Relaxed point defects in ThRu2Ge2 (I4/mmm)

Each is one defect in a periodic cell, named by the atoms that it adds and removes. Nearby atoms may have rearranged, and its site needn't be the most stable one. Unless it was free, the lattice is the bulk crystal's, which may come from another functional.

One Th vacancy (Ge20Ru20Th9), relaxed in r2SCAN:
49
Lattice="-8.5737 4.2869 0 -4.2869 -8.5737 0 -8.5737 -4.2869 9.9207" pbc="T T T"
Th -4.279 -4.28 0.002
Th -4.3 0.007 0.001
Ge -6.4 -6.466 1.311
Ge -10.746 -6.395 1.312
Ge -10.749 -2.171 1.31
Ge -6.428 -2.142 1.305
Ge -2.111 -2.115 1.314
Ru -6.429 -8.577 2.522
Ru -12.858 -6.424 2.524
Ru -8.573 -6.432 2.463
Ru -10.728 -4.282 2.526
Ru -6.431 -4.295 2.461
Ru -12.861 -2.15 2.524
Ru -8.58 -2.138 2.463
Ru -4.279 -2.145 2.465
Ru -10.719 0 2.461
Ru -6.429 0.009 2.461
Ge -8.575 -8.574 3.649
Ge -8.574 -4.286 3.638
Ge -12.859 0.001 3.647
Ge -8.577 0.002 3.647
Ge -12.868 -4.288 3.668
Th -6.424 -2.134 4.928
Th -15.011 -6.44 4.993
Th -10.717 -6.446 4.959
Th -6.43 -6.43 4.96
Th -10.718 -2.128 4.962
Ge -12.857 -8.576 6.274
Ge -8.575 -8.574 6.274
Ge -12.86 -4.287 6.283
Ge -8.567 -4.285 6.253
Ge -12.859 0 6.272
Ru -8.574 -6.423 7.397
Ru -10.706 -4.292 7.395
Ru -8.576 -2.149 7.397
Ru -15.005 0.003 7.399
Ru -15.005 -8.583 7.46
Ru -10.716 -8.574 7.46
Ru -17.156 -6.429 7.456
Ru -12.854 -6.436 7.458
Ru -15.004 -4.279 7.459
Ru -12.861 -2.142 7.458
Ge -19.323 -6.458 8.607
Ge -15.007 -6.431 8.616
Ge -10.685 -6.403 8.611
Ge -10.689 -2.179 8.608
Ge -15.034 -2.108 8.61
Th -17.134 -8.58 9.919
Th -17.156 -4.294 9.919

One Ru vacancy (Ge20Ru19Th10), relaxed in r2SCAN:
49
Lattice="-8.5737 4.2869 0 -4.2869 -8.5737 0 -8.5737 -4.2869 9.9207" pbc="T T T"
Th -8.571 -4.295 0.02
Th -4.279 0.016 0.006
Ge -10.704 -6.443 1.3
Ge -6.443 -2.131 1.298
Ge -2.143 -2.141 1.301
Ge -6.269 -6.433 1.428
Ge -10.871 -2.141 1.427
Ru -8.528 -6.443 2.449
Ru -6.458 -8.603 2.489
Ru -12.848 -6.384 2.508
Ru -10.686 -4.314 2.478
Ru -6.459 -4.26 2.475
Ru -4.299 -2.186 2.51
Ru -8.616 -2.133 2.456
Ru -10.69 0.031 2.484
Ru -6.431 0.001 2.476
Ge -12.857 -4.131 3.536
Ge -12.863 -0.153 3.537
Ge -8.591 -8.586 3.661
Ge -8.57 -4.291 3.663
Ge -8.559 0.015 3.658
Th -15.01 -6.428 4.945
Th -10.726 -6.421 4.958
Th -6.42 -2.155 4.955
Th -15.006 -2.141 4.977
Th -10.701 -2.145 4.963
Ge -12.85 -4.268 6.233
Ge -12.857 -0.017 6.24
Ge -12.854 -8.563 6.274
Ge -8.587 -8.581 6.273
Ge -8.568 -4.292 6.269
Ru -15.008 -8.583 7.442
Ru -17.159 -6.444 7.44
Ru -12.862 -6.415 7.441
Ru -8.574 -6.435 7.443
Ru -14.995 -4.287 7.413
Ru -10.717 -4.274 7.441
Ru -8.57 -2.141 7.418
Ru -14.993 0.002 7.445
Ru -10.72 -8.581 7.468
Ru -12.845 -2.144 7.461
Ge -19.305 -6.44 8.648
Ge -15.009 -6.425 8.601
Ge -10.72 -6.422 8.615
Ge -15.001 -2.152 8.607
Ge -10.693 -2.142 8.648
Th -12.86 -8.557 9.914
Th -17.155 -4.303 9.918
Th -17.144 -0.01 9.915

One Ge vacancy (Ge19Ru20Th10), relaxed in r2SCAN:
49
Lattice="-8.5737 4.2869 0 -4.2869 -8.5737 0 -8.5737 -4.2869 9.9207" pbc="T T T"
Th -4.291 -8.572 0.01
Th -8.618 -4.293 0.057
Th -4.286 -4.328 0.061
Th -8.571 0.046 0.055
Th -4.239 0.001 0.073
Ge -10.724 -6.427 1.348
Ge -10.718 -2.144 1.338
Ge -6.431 -2.143 1.29
Ge -2.138 -2.142 1.347
Ge -6.421 -6.435 1.351
Ru -6.373 -8.58 2.52
Ru -12.859 -6.373 2.523
Ru -8.574 -6.428 2.5
Ru -10.779 -4.281 2.508
Ru -6.455 -4.276 2.487
Ru -12.857 -2.209 2.523
Ru -4.298 -2.168 2.489
Ru -8.564 -2.12 2.487
Ru -10.719 -0.002 2.5
Ru -6.41 -0.011 2.489
Ge -8.603 -4.271 3.649
Ge -8.553 -8.587 3.651
Ge -12.875 -0.027 3.651
Ge -8.562 0.022 3.652
Th -14.969 -6.395 4.881
Th -10.75 -6.397 4.887
Th -14.971 -2.178 4.885
Th -10.748 -2.174 4.895
Th -6.43 -2.143 5.004
Ge -12.855 -4.281 6.2
Ge -12.864 -8.561 6.278
Ge -8.563 -8.57 6.279
Ge -8.582 -4.289 6.278
Ge -12.855 -0.01 6.282
Ru -12.866 -10.71 7.439
Ru -15.003 -8.571 7.443
Ru -10.713 -8.567 7.44
Ru -17.141 -6.434 7.438
Ru -12.857 -6.411 7.439
Ru -8.576 -6.431 7.443
Ru -14.984 -4.289 7.438
Ru -15.007 -0.007 7.444
Ru -10.733 -4.281 7.452
Ru -12.864 -2.158 7.455
Ge -19.288 -6.427 8.607
Ge -14.996 -6.429 8.611
Ge -10.722 -6.428 8.616
Ge -15.006 -2.154 8.616
Ge -10.721 -2.136 8.62
